Relaxed point defects in CdMg4S5 (P63/mmc)

Each is one defect in a periodic cell, named by the atoms that it adds and removes. Nearby atoms may have rearranged, and its site needn't be the most stable one. Unless it was free, the lattice is the bulk crystal's, which may come from another functional.

One interstitial S atom (Cd18Mg72S91, charge -1, atomic moments summing to 0.6 μB), loosely relaxed in r2SCAN+rVV10:
181
Lattice="11.0159 0 0 5.5079 9.54 0 0 0 31.027" pbc="T T T"
Cd 7.348 0.034 0.01
Cd 12.866 3.466 0.032
Cd 3.705 6.347 0.01
Cd 10.986 6.343 0.014
Cd 9.437 9.413 0.036
Cd 16.276 9.402 0.048
Cd 9.243 3.148 0.063
Cd 5.456 3.15 0.067
Cd 7.346 6.433 0.062
S 7.333 2.101 1.704
S 5.489 5.295 1.704
S 9.174 5.293 1.708
S 14.638 8.447 1.745
S 12.84 5.325 1.755
S 11.036 8.45 1.755
S 3.788 2.182 1.947
S 10.876 2.174 1.949
S 7.326 8.327 1.949
Mg 0.01 0.001 3.222
Mg 3.628 0.003 3.215
Mg 7.328 0.031 3.244
Mg 1.821 3.133 3.213
Mg 3.694 6.322 3.244
Mg 10.966 6.325 3.243
Mg 5.524 3.185 3.27
Mg 9.141 3.184 3.267
Mg 7.331 6.318 3.266
S 12.84 7.41 4.747
S 5.522 1.038 4.817
S 9.145 1.036 4.817
S 1.826 1.051 4.826
S 7.333 4.23 4.774
S 3.664 4.256 4.817
S 11.004 4.255 4.816
S 5.473 7.397 4.816
S 9.191 7.397 4.814
Mg 5.483 3.161 6.295
Mg 9.18 3.161 6.293
Mg 12.841 3.179 6.274
Mg 7.332 6.362 6.292
Mg 11.01 6.352 6.283
Mg 14.668 6.352 6.284
Mg 9.177 9.525 6.274
Mg 12.839 9.52 6.284
Mg 16.504 9.524 6.277
S 3.657 2.106 7.824
S 7.33 2.114 7.828
S 11.002 2.106 7.823
S 5.5 5.283 7.829
S 9.159 5.283 7.828
S 12.837 5.293 7.83
S 7.33 8.466 7.823
S 11.007 8.463 7.83
S 14.666 8.462 7.83
Mg 5.498 3.169 9.322
Mg 9.165 3.169 9.322
Mg 12.84 3.17 9.316
Mg 7.331 6.346 9.322
Mg 11.003 6.348 9.319
Mg 14.676 6.348 9.319
Mg 9.169 9.528 9.316
Mg 12.839 9.53 9.319
Mg 16.51 9.528 9.316
S 9.171 1.05 10.849
S 1.826 1.051 10.847
S 3.663 4.232 10.849
S 11.008 4.231 10.849
S 5.497 7.413 10.849
S 9.172 7.413 10.849
S 5.499 1.051 10.85
S 7.335 4.231 10.857
S 12.843 7.412 10.853
Mg 5.496 3.17 12.361
Mg 9.17 3.169 12.36
Mg 12.841 3.17 12.359
Mg 7.333 6.352 12.36
Mg 11.006 6.35 12.359
Mg 14.676 6.35 12.36
Mg 9.169 9.53 12.359
Mg 12.841 9.53 12.36
Mg 16.513 9.53 12.359
S 3.661 2.11 13.848
S 7.333 2.11 13.848
S 11.006 2.11 13.847
S 5.497 5.291 13.848
S 9.169 5.291 13.848
S 12.842 5.29 13.847
S 7.333 8.472 13.847
S 11.006 8.471 13.847
S 14.677 8.47 13.847
Cd 0 0 15.516
Cd 7.344 -0.001 15.517
Cd 1.836 3.182 15.516
Cd 5.508 3.18 15.517
Cd 9.181 3.18 15.517
Cd 3.672 6.36 15.517
Cd 7.345 6.361 15.517
Cd 11.017 6.361 15.517
Cd 9.182 9.539 15.516
S 1.849 1.071 17.186
S 5.52 1.072 17.188
S 9.191 1.071 17.187
S 3.685 4.25 17.187
S 7.357 4.251 17.184
S 11.026 4.25 17.186
S 5.521 7.429 17.187
S 9.191 7.429 17.187
S 12.864 7.43 17.185
Mg 0.012 0.011 18.67
Mg 3.684 0.009 18.671
Mg 7.356 0.013 18.673
Mg 1.847 3.191 18.671
Mg 5.523 3.193 18.675
Mg 9.19 3.192 18.675
Mg 3.687 6.369 18.673
Mg 7.356 6.368 18.675
Mg 11.026 6.369 18.673
S 3.682 2.129 20.182
S 7.355 2.133 20.187
S 11.026 2.128 20.184
S 5.522 5.308 20.187
S 9.187 5.307 20.187
S 12.861 5.313 20.178
S 7.353 8.489 20.184
S 11.029 8.486 20.178
S 14.696 8.488 20.179
Mg 0.005 0.007 21.709
Mg 3.694 0.007 21.709
Mg 7.357 0.005 21.715
Mg 1.85 3.202 21.709
Mg 5.515 3.188 21.714
Mg 9.2 3.189 21.715
Mg 7.358 6.378 21.715
Mg 11.035 6.375 21.716
Mg 14.695 6.375 21.715
S 1.853 1.074 23.19
S 5.538 1.067 23.202
S 9.18 1.065 23.201
S 3.688 4.269 23.202
S 7.359 4.253 23.221
S 11.031 4.27 23.202
S 5.509 7.425 23.201
S 9.209 7.425 23.202
S 12.868 7.434 23.233
Mg 0.025 0.019 24.733
Mg 3.673 0.019 24.735
Mg 1.849 3.177 24.735
Mg 7.357 6.35 24.75
Mg 7.357 0.031 24.757
Mg 5.538 3.201 24.751
Mg 9.175 3.202 24.75
Mg 3.702 6.362 24.757
Mg 11.014 6.363 24.758
S 3.764 2.178 26.134
S 10.946 2.177 26.13
S 7.355 8.396 26.129
S 7.355 2.132 26.295
S 5.521 5.309 26.294
S 9.19 5.31 26.289
S 12.865 5.346 26.268
S 11.06 8.474 26.27
S 14.668 8.473 26.271
Mg 12.866 3.306 27.728
Mg 9.291 9.497 27.727
Mg 16.443 9.498 27.728
Mg 7.36 0.023 27.842
Mg 5.529 3.197 27.829
Mg 9.19 3.197 27.83
Mg 3.697 6.371 27.841
Mg 7.359 6.369 27.83
Mg 11.022 6.369 27.841
S 1.852 1.074 28.451
S 5.523 1.076 29.311
S 9.192 1.076 29.31
S 3.688 4.253 29.311
S 11.031 4.257 29.307
S 5.522 7.431 29.309
S 9.199 7.432 29.307
S 7.359 4.254 29.379
S 12.867 7.433 29.362
S 1.839 1.061 30.86

One interstitial Mg atom (Cd18Mg73S90, charge +2), loosely relaxed in r2SCAN+rVV10:
181
Lattice="11.0159 0 0 5.5079 9.54 0 0 0 31.027" pbc="T T T"
Cd 7.338 0.028 0.004
Cd 3.694 6.342 0.006
Cd 10.99 6.344 0.011
Mg 1.819 1.041 1.068
S 3.717 2.137 1.706
S 7.325 2.11 1.672
S 10.929 2.124 1.721
S 5.496 5.283 1.673
S 9.16 5.283 1.676
S 12.831 5.291 1.716
S 7.314 8.392 1.731
S 11.007 8.459 1.715
S 14.652 8.453 1.715
Mg 7.324 0.012 3.238
Mg 5.516 3.18 3.249
Mg 9.135 3.179 3.25
Mg 3.678 6.324 3.238
Mg 10.969 6.327 3.239
Mg 12.836 3.26 3.286
Mg 7.328 6.311 3.251
Mg 9.246 9.472 3.285
Mg 16.419 9.473 3.285
S 1.821 1.045 4.656
S 5.503 1.049 4.731
S 9.148 1.049 4.737
S 3.664 4.233 4.734
S 7.326 4.222 4.717
S 10.993 4.231 4.731
S 5.489 7.389 4.736
S 9.166 7.392 4.736
S 12.833 7.402 4.691
Mg 5.485 3.16 6.307
Mg 9.163 3.163 6.307
Mg 12.832 3.158 6.302
Mg 7.325 6.342 6.308
Mg 11.001 6.344 6.295
Mg 14.663 6.346 6.294
Mg 9.158 9.523 6.302
Mg 12.831 9.514 6.293
Mg 16.505 9.521 6.3
S 3.647 2.099 7.764
S 7.325 2.105 7.774
S 11 2.099 7.764
S 5.491 5.28 7.776
S 9.158 5.281 7.778
S 12.832 5.284 7.767
S 7.325 8.467 7.764
S 10.998 8.46 7.768
S 14.665 8.461 7.769
Mg 5.497 3.168 9.339
Mg 9.163 3.169 9.339
Mg 12.839 3.169 9.336
Mg 7.33 6.343 9.339
Mg 11.002 6.347 9.332
Mg 14.674 6.346 9.332
Mg 9.169 9.527 9.335
Mg 12.837 9.527 9.332
Mg 16.507 9.525 9.334
S 1.824 1.048 10.816
S 5.497 1.049 10.818
S 9.167 1.049 10.819
S 3.661 4.229 10.819
S 7.33 4.228 10.823
S 11.004 4.227 10.819
S 5.496 7.408 10.818
S 9.167 7.41 10.819
S 12.84 7.409 10.817
Mg 5.492 3.166 12.375
Mg 9.164 3.168 12.373
Mg 12.838 3.165 12.372
Mg 7.329 6.345 12.373
Mg 11.002 6.347 12.37
Mg 14.672 6.347 12.371
Mg 9.165 9.529 12.371
Mg 12.836 9.525 12.371
Mg 16.51 9.527 12.37
S 3.657 2.108 13.842
S 7.33 2.105 13.84
S 10.999 2.108 13.839
S 5.491 5.287 13.84
S 9.167 5.289 13.841
S 12.837 5.286 13.839
S 7.33 8.465 13.838
S 10.999 8.467 13.839
S 14.674 8.469 13.839
Cd 5.504 3.177 15.52
Cd 9.174 3.178 15.519
Cd 12.846 3.177 15.519
Cd 7.339 6.356 15.519
Cd 11.012 6.357 15.519
Cd 14.682 6.358 15.519
Cd 9.174 9.536 15.519
Cd 12.846 9.536 15.519
Cd 16.52 9.537 15.519
S 1.841 1.067 17.196
S 5.511 1.066 17.198
S 9.184 1.067 17.198
S 3.676 4.245 17.198
S 7.348 4.246 17.196
S 11.019 4.246 17.197
S 5.512 7.425 17.198
S 9.184 7.425 17.197
S 12.856 7.426 17.196
Mg 0.005 0.007 18.667
Mg 3.674 0.006 18.667
Mg 7.346 0.004 18.666
Mg 1.838 3.185 18.667
Mg 5.514 3.187 18.667
Mg 9.182 3.189 18.667
Mg 7.349 6.364 18.667
Mg 11.021 6.366 18.666
Mg 14.689 6.367 18.666
S 3.674 2.125 20.217
S 7.346 2.117 20.217
S 11.013 2.125 20.219
S 5.503 5.307 20.217
S 9.186 5.308 20.219
S 12.85 5.301 20.219
S 7.344 8.481 20.219
S 11.012 8.483 20.218
S 14.69 8.485 20.219
Mg 0.003 0.006 21.704
Mg 3.673 0.006 21.704
Mg 7.343 0.002 21.703
Mg 5.512 3.185 21.698
Mg 9.18 3.187 21.7
Mg 12.853 3.185 21.704
Mg 7.345 6.364 21.7
Mg 11.021 6.366 21.705
Mg 14.686 6.365 21.703
S 1.843 1.071 23.272
S 5.509 1.071 23.27
S 9.189 1.071 23.267
S 3.679 4.244 23.268
S 7.349 4.249 23.254
S 11.023 4.244 23.27
S 5.516 7.431 23.269
S 9.182 7.432 23.268
S 12.858 7.43 23.267
Mg 0.009 0.012 24.739
Mg 3.675 0.01 24.742
Mg 7.349 0.011 24.736
Mg 1.843 3.188 24.742
Mg 5.52 3.194 24.73
Mg 9.178 3.193 24.731
Mg 3.677 6.366 24.737
Mg 7.351 6.362 24.731
Mg 11.019 6.368 24.74
S 3.657 2.115 26.348
S 7.347 2.128 26.292
S 11.037 2.116 26.35
S 5.513 5.31 26.292
S 9.182 5.306 26.296
S 12.853 5.318 26.316
S 11.029 8.482 26.314
S 14.683 8.48 26.31
S 7.344 8.508 26.352
Mg 5.538 3.207 27.762
Mg 9.165 3.203 27.767
Mg 12.855 3.216 27.776
Mg 7.35 6.346 27.77
Mg 11.034 6.377 27.795
Mg 14.681 6.378 27.79
Mg 9.208 9.53 27.776
Mg 12.859 9.532 27.788
Mg 16.496 9.532 27.779
S 5.552 1.102 29.275
S 9.149 1.099 29.283
S 3.722 4.268 29.279
S 7.357 4.255 29.319
S 10.986 4.27 29.294
S 5.519 7.391 29.29
S 9.187 7.387 29.295
S 12.861 7.431 29.409
S 1.847 1.069 29.649
Cd 12.874 3.563 30.863
Cd 16.155 9.346 30.875
Cd 9.533 9.367 30.864
Cd 5.549 3.207 30.991
Cd 9.155 3.2 30.996
Cd 7.346 6.342 30.998

One interstitial Mg atom (Cd18Mg73S90, charge +1, atomic moments summing to 0.5 μB), loosely relaxed in r2SCAN+rVV10:
181
Lattice="11.0159 0 0 5.5079 9.54 0 0 0 31.027" pbc="T T T"
Cd 7.308 0.025 0.02
Cd 3.689 6.331 0.023
Cd 10.977 6.344 0.024
Mg 1.99 0.899 0.767
S 11.026 2.006 1.605
S 7.322 2.082 1.678
S 9.153 5.244 1.688
S 5.489 5.256 1.681
S 12.817 5.26 1.727
S 3.654 2.185 1.8
S 7.226 8.36 1.816
S 11.053 8.388 1.813
S 14.613 8.408 1.764
Mg 9.158 3.116 3.209
Mg 10.977 6.288 3.249
Mg 9.202 9.456 3.224
Mg 5.491 3.156 3.25
Mg 12.849 3.182 3.258
Mg 3.661 6.276 3.252
Mg 7.303 6.278 3.254
Mg 16.448 9.435 3.267
Mg 12.817 9.507 3.257
S 1.806 1.008 4.711
S 5.49 1.018 4.746
S 9.152 1.016 4.73
S 7.325 4.182 4.718
S 10.986 4.175 4.714
S 9.155 7.357 4.749
S 3.656 4.212 4.778
S 5.464 7.347 4.776
S 12.832 7.36 4.754
Mg 1.811 3.122 6.289
Mg 5.478 3.131 6.298
Mg 9.152 3.128 6.284
Mg 7.314 6.314 6.298
Mg 10.994 6.318 6.29
Mg 14.65 6.317 6.305
Mg 5.485 9.489 6.293
Mg 9.145 9.494 6.28
Mg 12.82 9.483 6.294
S 3.642 2.073 7.785
S 7.317 2.075 7.783
S 10.985 2.075 7.776
S 12.817 5.25 7.79
S 5.482 5.251 7.796
S 9.154 5.25 7.778
S 7.316 8.436 7.786
S 10.984 8.436 7.786
S 14.657 8.441 7.794
Mg 5.488 3.146 9.332
Mg 9.153 3.144 9.327
Mg 12.827 3.144 9.328
Mg 7.319 6.319 9.33
Mg 10.993 6.323 9.326
Mg 14.664 6.324 9.332
Mg 9.158 9.504 9.325
Mg 12.828 9.505 9.329
Mg 16.496 9.504 9.328
S 1.814 1.029 10.825
S 5.489 1.032 10.826
S 9.16 1.033 10.829
S 3.652 4.21 10.828
S 7.326 4.209 10.832
S 10.993 4.208 10.827
S 5.489 7.391 10.828
S 9.158 7.389 10.825
S 12.832 7.39 10.828
Mg 5.487 3.154 12.37
Mg 9.16 3.154 12.369
Mg 12.832 3.153 12.367
Mg 7.323 6.334 12.369
Mg 10.995 6.333 12.366
Mg 14.667 6.334 12.369
Mg 9.16 9.514 12.365
Mg 12.831 9.513 12.368
Mg 16.502 9.513 12.367
S 3.653 2.098 13.843
S 7.325 2.097 13.844
S 10.999 2.098 13.842
S 5.489 5.278 13.843
S 9.163 5.279 13.843
S 12.833 5.278 13.843
S 7.327 8.46 13.842
S 10.996 8.459 13.841
S 14.669 8.459 13.843
Cd 5.504 3.176 15.52
Cd 9.175 3.176 15.519
Cd 12.847 3.175 15.521
Cd 7.339 6.356 15.519
Cd 11.011 6.357 15.52
Cd 14.684 6.357 15.521
Cd 9.176 9.536 15.521
Cd 12.847 9.536 15.521
Cd 16.52 9.536 15.52
S 1.846 1.073 17.199
S 5.516 1.074 17.197
S 9.189 1.074 17.195
S 3.68 4.252 17.195
S 7.354 4.253 17.195
S 11.024 4.253 17.195
S 5.519 7.435 17.196
S 9.187 7.433 17.196
S 12.86 7.433 17.197
Mg 3.684 0.016 18.676
Mg 7.354 0.019 18.673
Mg 11.025 0.018 18.675
Mg 5.518 3.199 18.673
Mg 9.191 3.198 18.672
Mg 12.861 3.2 18.674
Mg 3.683 6.378 18.673
Mg 7.354 6.377 18.673
Mg 11.025 6.378 18.673
S 3.68 2.142 20.213
S 7.353 2.14 20.21
S 11.026 2.141 20.213
S 5.515 5.324 20.21
S 9.19 5.323 20.211
S 12.862 5.324 20.212
S 7.352 8.502 20.213
S 11.027 8.5 20.214
S 14.696 8.5 20.212
Mg 3.685 0.028 21.718
Mg 7.356 0.028 21.715
Mg 11.027 0.029 21.716
Mg 5.521 3.21 21.709
Mg 9.191 3.208 21.708
Mg 12.864 3.211 21.713
Mg 7.355 6.389 21.71
Mg 11.028 6.39 21.714
Mg 14.7 6.39 21.716
S 9.195 1.094 23.249
S 7.357 4.281 23.242
S 11.033 4.281 23.249
S 1.853 1.098 23.257
S 5.522 1.098 23.255
S 3.688 4.281 23.258
S 5.523 7.459 23.258
S 9.194 7.461 23.257
S 12.869 7.457 23.264
Mg 5.524 3.221 24.74
Mg 9.192 3.223 24.733
Mg 12.866 3.225 24.745
Mg 7.359 6.405 24.744
Mg 3.687 0.042 24.765
Mg 7.355 0.044 24.752
Mg 11.028 0.044 24.756
Mg 11.027 6.405 24.754
Mg 14.704 6.404 24.758
S 3.675 2.167 26.3
S 7.361 2.177 26.273
S 11.017 2.171 26.281
S 9.184 5.334 26.266
S 5.523 5.35 26.297
S 12.865 5.357 26.318
S 7.346 8.54 26.314
S 11.029 8.525 26.317
S 14.692 8.521 26.319
Mg 7.358 0.038 27.791
Mg 3.645 0.072 27.837
Mg 11.033 0.085 27.81
Mg 5.547 3.246 27.771
Mg 12.845 3.219 27.775
Mg 9.17 3.254 27.771
Mg 7.36 6.389 27.777
Mg 11.034 6.407 27.796
Mg 14.698 6.427 27.817
S 5.591 1.149 29.236
S 9.196 7.374 29.234
S 9.139 1.137 29.284
S 3.722 4.305 29.284
S 7.345 4.296 29.332
S 10.987 4.307 29.298
S 5.525 7.454 29.326
S 1.779 1.175 29.352
S 12.864 7.46 29.417
Cd 12.869 3.546 30.86
Cd 9.673 9.304 30.857
Cd 16.052 9.367 30.937
Cd 5.503 3.177 31.01
Cd 9.15 3.211 30.993
Cd 7.362 6.408 31.015

One interstitial Cd atom (Cd19Mg72S90, charge +2), loosely relaxed in r2SCAN+rVV10:
181
Lattice="11.0159 0 0 5.5079 9.54 0 0 0 31.027" pbc="T T T"
Cd 7.32 0.043 0.04
Cd 3.697 6.318 0.04
Cd 10.976 6.333 0.04
Cd 1.744 0.989 0.576
S 3.682 2.122 1.657
S 7.315 2.103 1.688
S 10.924 2.142 1.733
S 5.484 5.276 1.689
S 9.152 5.277 1.698
S 7.325 8.374 1.744
S 12.822 5.312 1.779
S 11.018 8.439 1.782
S 14.632 8.441 1.793
Mg 7.31 0.018 3.279
Mg 5.504 3.172 3.259
Mg 9.11 3.18 3.277
Mg 12.813 3.195 3.261
Mg 3.673 6.311 3.278
Mg 7.315 6.287 3.279
Mg 10.955 6.316 3.281
Mg 9.179 9.488 3.263
Mg 16.462 9.496 3.27
S 1.809 1.039 4.687
S 9.148 1.048 4.743
S 5.477 1.051 4.729
S 3.652 4.21 4.731
S 7.31 4.214 4.737
S 10.977 4.217 4.743
S 5.486 7.388 4.742
S 9.148 7.388 4.746
S 12.827 7.4 4.727
Mg 5.471 3.153 6.315
Mg 9.156 3.154 6.321
Mg 12.821 3.153 6.304
Mg 7.313 6.343 6.321
Mg 10.993 6.341 6.313
Mg 14.653 6.343 6.312
Mg 9.147 9.519 6.304
Mg 12.823 9.51 6.311
Mg 16.496 9.517 6.309
S 3.64 2.097 7.773
S 7.314 2.098 7.781
S 10.991 2.094 7.778
S 5.477 5.276 7.782
S 9.149 5.278 7.785
S 12.826 5.276 7.778
S 7.317 8.463 7.778
S 10.986 8.461 7.779
S 14.66 8.46 7.783
Mg 5.488 3.164 9.345
Mg 9.155 3.165 9.347
Mg 12.831 3.163 9.342
Mg 7.321 6.342 9.348
Mg 10.995 6.344 9.343
Mg 14.666 6.345 9.343
Mg 9.158 9.527 9.342
Mg 12.829 9.525 9.342
Mg 16.502 9.523 9.343
S 1.816 1.046 10.827
S 5.489 1.047 10.826
S 9.161 1.047 10.826
S 3.654 4.227 10.824
S 7.323 4.226 10.832
S 10.998 4.224 10.826
S 5.489 7.406 10.826
S 9.16 7.409 10.825
S 12.833 7.408 10.825
Mg 5.486 3.164 12.379
Mg 9.16 3.166 12.379
Mg 12.834 3.166 12.377
Mg 7.324 6.347 12.379
Mg 10.996 6.345 12.376
Mg 14.668 6.345 12.377
Mg 9.16 9.527 12.377
Mg 12.831 9.526 12.377
Mg 16.504 9.526 12.377
S 3.653 2.106 13.846
S 7.325 2.107 13.845
S 10.999 2.107 13.843
S 5.489 5.287 13.844
S 9.162 5.287 13.844
S 12.833 5.287 13.843
S 7.326 8.468 13.844
S 10.997 8.467 13.843
S 14.669 8.467 13.843
Cd 5.502 3.177 15.522
Cd 9.175 3.178 15.521
Cd 12.847 3.178 15.521
Cd 7.339 6.358 15.521
Cd 11.011 6.358 15.522
Cd 14.682 6.358 15.521
Cd 9.175 9.538 15.522
Cd 12.846 9.538 15.521
Cd 16.519 9.537 15.521
S 1.843 1.068 17.198
S 5.515 1.067 17.198
S 9.187 1.068 17.197
S 3.679 4.248 17.197
S 7.35 4.248 17.197
S 11.022 4.248 17.197
S 5.515 7.428 17.198
S 9.186 7.427 17.197
S 12.859 7.428 17.198
Mg 0.007 0.008 18.666
Mg 3.681 0.007 18.665
Mg 7.352 0.009 18.667
Mg 1.844 3.19 18.665
Mg 5.516 3.188 18.666
Mg 9.188 3.189 18.666
Mg 3.68 6.367 18.666
Mg 7.353 6.368 18.666
Mg 11.023 6.368 18.666
S 3.678 2.126 20.213
S 7.35 2.127 20.215
S 11.023 2.128 20.214
S 5.515 5.307 20.214
S 9.188 5.307 20.216
S 12.857 5.308 20.215
S 7.351 8.487 20.214
S 11.024 8.486 20.215
S 14.692 8.485 20.215
Mg 0.008 0.009 21.697
Mg 3.684 0.008 21.698
Mg 7.352 0.008 21.702
Mg 1.846 3.192 21.698
Mg 5.516 3.189 21.697
Mg 9.19 3.188 21.698
Mg 3.68 6.368 21.702
Mg 7.354 6.37 21.697
Mg 11.026 6.37 21.704
S 1.852 1.074 23.253
S 5.525 1.072 23.263
S 9.193 1.071 23.258
S 3.686 4.257 23.262
S 7.361 4.255 23.257
S 11.033 4.259 23.263
S 5.519 7.435 23.259
S 9.199 7.434 23.262
S 12.87 7.435 23.272
Mg 0.019 0.018 24.725
Mg 3.685 0.017 24.726
Mg 7.361 0.018 24.74
Mg 1.854 3.191 24.726
Mg 5.525 3.196 24.724
Mg 9.197 3.193 24.725
Mg 3.691 6.373 24.74
Mg 7.36 6.376 24.725
Mg 11.032 6.376 24.744
S 3.698 2.138 26.287
S 7.36 2.135 26.302
S 11.024 2.143 26.287
S 5.526 5.317 26.302
S 9.201 5.317 26.31
S 12.867 5.327 26.334
S 7.36 8.483 26.287
S 11.043 8.49 26.335
S 14.697 8.489 26.333
Mg 0.022 0.019 27.757
Mg 3.691 0.013 27.757
Mg 7.365 0.005 27.795
Mg 1.856 3.2 27.755
Mg 5.551 3.214 27.751
Mg 9.188 3.214 27.758
Mg 7.372 6.359 27.759
Mg 11.046 6.383 27.81
Mg 14.697 6.383 27.797
S 1.855 1.078 29.173
S 5.562 1.115 29.29
S 9.157 1.119 29.297
S 3.739 4.27 29.292
S 7.373 4.264 29.321
S 11.01 4.264 29.319
S 5.541 7.384 29.301
S 9.193 7.407 29.319
S 12.878 7.441 29.46
Cd 12.906 3.687 30.901
Cd 15.952 9.223 30.874
Cd 9.664 9.327 30.899
Cd 5.565 3.215 31
Cd 9.163 3.202 31.016
Cd 7.352 6.338 31.017

One interstitial Cd atom (Cd19Mg72S90, charge +1, atomic moments summing to 0.6 μB), relaxed in r2SCAN+rVV10:
181
Lattice="11.0159 0 0 5.5079 9.54 0 0 0 31.027" pbc="T T T"
Cd 7.267 0.03 0.036
Cd 9.225 3.162 0.02
Cd 3.653 6.275 0.04
Cd 10.963 6.327 0.039
Cd 7.347 6.416 0.021
Cd 1.447 0.803 0.565
S 3.585 2.052 1.563
S 7.283 2.077 1.688
S 5.449 5.246 1.693
S 9.13 5.258 1.713
S 12.801 5.274 1.734
S 10.989 8.424 1.744
S 14.582 8.403 1.831
S 10.896 2.218 1.903
S 7.379 8.295 1.92
Mg 5.454 3.129 3.215
Mg 16.437 9.469 3.246
Mg 9.076 3.171 3.29
Mg 12.767 3.181 3.266
Mg 7.297 6.241 3.294
Mg 10.934 6.291 3.269
Mg 14.646 6.293 3.264
Mg 9.155 9.437 3.271
Mg 12.792 9.515 3.265
S 1.792 1.017 4.733
S 5.449 1.025 4.717
S 3.629 4.179 4.714
S 9.114 1.027 4.774
S 7.275 4.183 4.753
S 10.959 4.22 4.8
S 5.457 7.35 4.778
S 9.151 7.352 4.803
S 12.796 7.372 4.751
Mg 5.452 3.129 6.297
Mg 9.14 3.137 6.323
Mg 12.803 3.132 6.297
Mg 7.301 6.323 6.323
Mg 10.978 6.321 6.313
Mg 14.639 6.33 6.301
Mg 9.129 9.494 6.3
Mg 12.815 9.49 6.301
Mg 16.478 9.494 6.294
S 3.631 2.081 7.786
S 7.296 2.077 7.793
S 10.976 2.078 7.797
S 5.46 5.255 7.792
S 9.136 5.26 7.815
S 12.82 5.262 7.798
S 7.302 8.443 7.799
S 10.981 8.448 7.799
S 14.644 8.441 7.803
Mg 5.48 3.152 9.336
Mg 9.143 3.153 9.343
Mg 12.822 3.152 9.335
Mg 7.312 6.323 9.344
Mg 10.986 6.33 9.341
Mg 14.657 6.33 9.338
Mg 9.152 9.51 9.337
Mg 12.821 9.51 9.338
Mg 16.489 9.508 9.334
S 1.81 1.036 10.834
S 5.482 1.039 10.836
S 9.155 1.04 10.835
S 3.648 4.214 10.835
S 7.315 4.214 10.843
S 10.991 4.213 10.838
S 5.486 7.394 10.836
S 9.152 7.397 10.836
S 12.825 7.395 10.839
Mg 5.483 3.158 12.375
Mg 9.155 3.159 12.377
Mg 12.83 3.159 12.373
Mg 7.321 6.337 12.377
Mg 10.991 6.338 12.373
Mg 14.664 6.338 12.372
Mg 9.157 9.519 12.373
Mg 12.828 9.519 12.372
Mg 16.499 9.518 12.372
S 3.652 2.101 13.849
S 7.323 2.101 13.848
S 10.995 2.102 13.845
S 5.487 5.283 13.848
S 9.16 5.282 13.849
S 12.831 5.284 13.847
S 7.322 8.462 13.845
S 10.998 8.462 13.846
S 14.666 8.461 13.846
Cd 5.505 3.178 15.521
Cd 9.175 3.177 15.521
Cd 12.847 3.178 15.521
Cd 7.339 6.357 15.521
Cd 11.011 6.358 15.522
Cd 14.684 6.358 15.521
Cd 9.176 9.536 15.521
Cd 12.848 9.538 15.521
Cd 16.518 9.537 15.521
S 1.848 1.072 17.196
S 5.519 1.074 17.196
S 9.192 1.074 17.195
S 3.684 4.252 17.195
S 7.357 4.253 17.194
S 11.026 4.253 17.195
S 5.522 7.434 17.195
S 9.19 7.432 17.195
S 12.863 7.433 17.194
Mg 0.014 0.017 18.67
Mg 3.688 0.015 18.67
Mg 7.36 0.017 18.669
Mg 1.85 3.198 18.669
Mg 5.525 3.198 18.668
Mg 9.194 3.197 18.669
Mg 3.688 6.376 18.668
Mg 7.36 6.374 18.669
Mg 11.03 6.377 18.67
S 3.691 2.14 20.203
S 7.362 2.138 20.204
S 11.032 2.141 20.206
S 5.526 5.323 20.204
S 9.2 5.32 20.205
S 12.868 5.324 20.204
S 7.36 8.498 20.206
S 11.037 8.498 20.205
S 14.704 8.498 20.207
Mg 0.023 0.026 21.707
Mg 3.698 0.023 21.702
Mg 7.368 0.025 21.708
Mg 1.86 3.21 21.701
Mg 5.534 3.208 21.7
Mg 9.203 3.207 21.704
Mg 3.696 6.386 21.707
Mg 7.369 6.386 21.704
Mg 11.04 6.388 21.711
S 1.872 1.096 23.236
S 5.545 1.092 23.236
S 9.215 1.093 23.245
S 3.704 4.28 23.237
S 7.385 4.28 23.238
S 11.05 4.281 23.249
S 5.542 7.458 23.244
S 9.218 7.455 23.252
S 12.887 7.456 23.257
Mg 0.043 0.042 24.746
Mg 3.71 0.046 24.73
Mg 7.387 0.044 24.743
Mg 1.878 3.215 24.726
Mg 5.554 3.224 24.726
Mg 9.219 3.217 24.735
Mg 3.718 6.402 24.744
Mg 7.381 6.402 24.738
Mg 11.056 6.402 24.754
S 3.742 2.181 26.241
S 7.389 2.171 26.268
S 11.052 2.179 26.267
S 5.558 5.338 26.266
S 9.235 5.351 26.308
S 12.892 5.359 26.312
S 7.399 8.512 26.271
S 11.07 8.513 26.316
S 14.732 8.524 26.309
Mg 3.737 0.061 27.749
Mg 1.899 3.243 27.74
Mg 7.392 0.039 27.786
Mg 0.089 0.069 27.798
Mg 5.598 3.253 27.757
Mg 9.221 3.256 27.776
Mg 3.713 6.407 27.788
Mg 7.414 6.387 27.776
Mg 11.074 6.415 27.837
S 1.964 1.165 29.117
S 9.137 1.17 29.226
S 5.566 7.345 29.222
S 5.594 1.138 29.268
S 3.767 4.296 29.271
S 7.418 4.299 29.339
S 11.055 4.281 29.336
S 9.22 7.466 29.345
S 12.903 7.466 29.432
Cd 15.79 9.126 30.781
Cd 12.963 3.508 30.893
Cd 9.563 9.478 30.911
Cd 5.601 3.237 30.981
